Relaxed surfaces of Ag2ZnGeTe4 (I-4)

Miller indices refer to the conventional cell with roughly a = 6.4 Å, c = 12.1 Å. A slab's termination, or an adsorbate's site, needn't be the most stable one. Unless it was free, the lattice is the bulk crystal's, which may come from another functional.

A (001) slab with Ag3GeTe4 beyond the crystal's formula (Ag5Ge2Te8Zn), relaxed in r2SCAN:
16
Lattice="6.3566 0 0 0 6.3566 0 0 0 26.4931" pbc="T T F"
Ag 0 0 8.625
Te 1.996 1.687 8.689
Te 4.36 4.67 8.689
Ag 0 3.178 10.018
Ge 3.178 0 10.27
Te 4.789 1.498 11.753
Te 1.567 4.859 11.753
Zn 0 0 13.247
Ag 3.178 3.178 13.247
Te 1.498 1.567 14.74
Te 4.859 4.789 14.74
Ge 0 3.178 16.223
Ag 3.178 0 16.475
Te 4.67 1.996 17.804
Te 1.687 4.36 17.804
Ag 0 0 17.868

A (001) slab with AgGeTe4 beyond the crystal's formula (Ag3Ge2Te8Zn), relaxed in r2SCAN:
14
Lattice="6.3566 0 0 0 6.3566 0 0 0 23.4863" pbc="T T F"
Te 0.921 1.062 7.196
Te 5.435 5.294 7.196
Ag 3.178 0 8.65
Ge 0 3.178 8.714
Te 4.729 1.724 10.235
Te 1.627 4.632 10.235
Ag 0 0 11.743
Zn 3.178 3.178 11.743
Te 1.724 1.627 13.251
Te 4.632 4.729 13.251
Ge 3.178 0 14.772
Ag 0 3.178 14.836
Te 5.294 0.921 16.291
Te 1.062 5.435 16.291

A (001) slab with AgGeTe6 beyond the crystal's formula (Ag3Ge2Te10Zn), relaxed in r2SCAN:
16
Lattice="6.3566 0 0 0 6.3566 0 0 0 29.4999" pbc="T T F"
Te 5.153 1.035 9.332
Te 4.799 4.313 9.884
Te 1.298 1.683 10.277
Ag 3.383 6.323 11.506
Ge 6.242 3.283 11.832
Te 1.55 4.807 13.167
Te 4.673 1.764 13.341
Ag 0.03 0.108 14.756
Zn 3.022 3.277 14.78
Te 4.544 4.939 16.139
Te 1.572 1.72 16.366
Ge 3.129 0.127 17.821
Ag 6.27 3.393 17.881
Te 4.855 1.289 19.438
Te 1.908 4.846 19.51
Te 4.975 4.616 20.028

A (001) slab with AgGeTe6 beyond the crystal's formula (Ag3Ge2Te10Zn), relaxed in r2SCAN:
16
Lattice="6.3566 0 0 0 6.3566 0 0 0 29.4999" pbc="T T F"
Te 5.293 1.114 9.295
Te 4.911 4.408 9.922
Te 1.426 1.772 10.252
Ag 3.444 0.015 11.479
Ge 6.349 3.322 11.845
Te 1.638 4.869 13.179
Te 4.765 1.771 13.32
Zn 3.134 3.318 14.728
Ag 0.164 0.202 14.803
Te 4.706 4.917 16.144
Te 1.685 1.841 16.398
Ge 3.207 0.133 17.669
Ag 6.034 3.256 18.033
Te 1.694 5.039 19.302
Te 4.81 1.066 19.523
Te 4.142 4.123 20.166

A (001) slab with AgTe4Zn beyond the crystal's formula (Ag3GeTe8Zn2), relaxed in r2SCAN:
14
Lattice="6.3566 0 0 0 6.3566 0 0 0 23.4534" pbc="T T F"
Te 4.209 0.945 7.296
Te 2.147 5.412 7.296
Ag 3.178 3.178 8.606
Zn 0 0 8.691
Te 1.444 1.649 10.198
Te 4.913 4.708 10.198
Ag 3.178 0 11.727
Ge 0 3.178 11.727
Te 4.827 1.734 13.255
Te 1.53 4.622 13.255
Ag 0 0 14.847
Zn 3.178 3.178 14.762
Te 2.234 1.031 16.158
Te 4.123 5.325 16.158

A (001) slab with Ag3GeTe6 beyond the crystal's formula (Ag5Ge2Te10Zn, net moment 0.9 μB), relaxed in r2SCAN:
18
Lattice="6.3566 0 0 0 6.3566 0 0 0 29.4999" pbc="T T F"
Te 5.947 1.149 8.179
Ag 3.83 2.434 9.369
Te 5.033 4.82 10.094
Te 1.375 1.543 10.223
Ge 6.186 3.189 11.738
Ag 3.126 5.986 11.687
Te 4.561 1.606 13.16
Te 1.396 4.577 13.319
Ag 6.051 6.265 14.748
Zn 3.045 3.073 14.75
Te 1.495 1.475 16.188
Te 4.469 4.64 16.329
Ag 0.058 3.186 17.821
Ge 2.85 6.226 17.757
Te 4.497 1.431 19.26
Te 1.232 5.084 19.421
Ag 3.626 3.889 20.137
Te 4.927 6.011 21.304

A (001) slab with AgGeTe4Zn2 beyond the crystal's formula (Ag3Ge2Te8Zn3), relaxed in r2SCAN:
16
Lattice="6.3566 0 0 0 6.3566 0 0 0 26.4931" pbc="T T F"
Te 1.583 1.866 8.569
Te 4.774 4.491 8.569
Zn 0 0 8.692
Ag 3.178 0 9.994
Ge 0 3.178 10.338
Te 4.7 1.598 11.729
Te 1.657 4.759 11.729
Ag 0 0 13.247
Zn 3.178 3.178 13.247
Te 1.598 1.657 14.764
Te 4.759 4.7 14.764
Ge 3.178 0 16.155
Ag 0 3.178 16.499
Zn 0 0 17.801
Te 4.491 1.583 17.924
Te 1.866 4.774 17.924
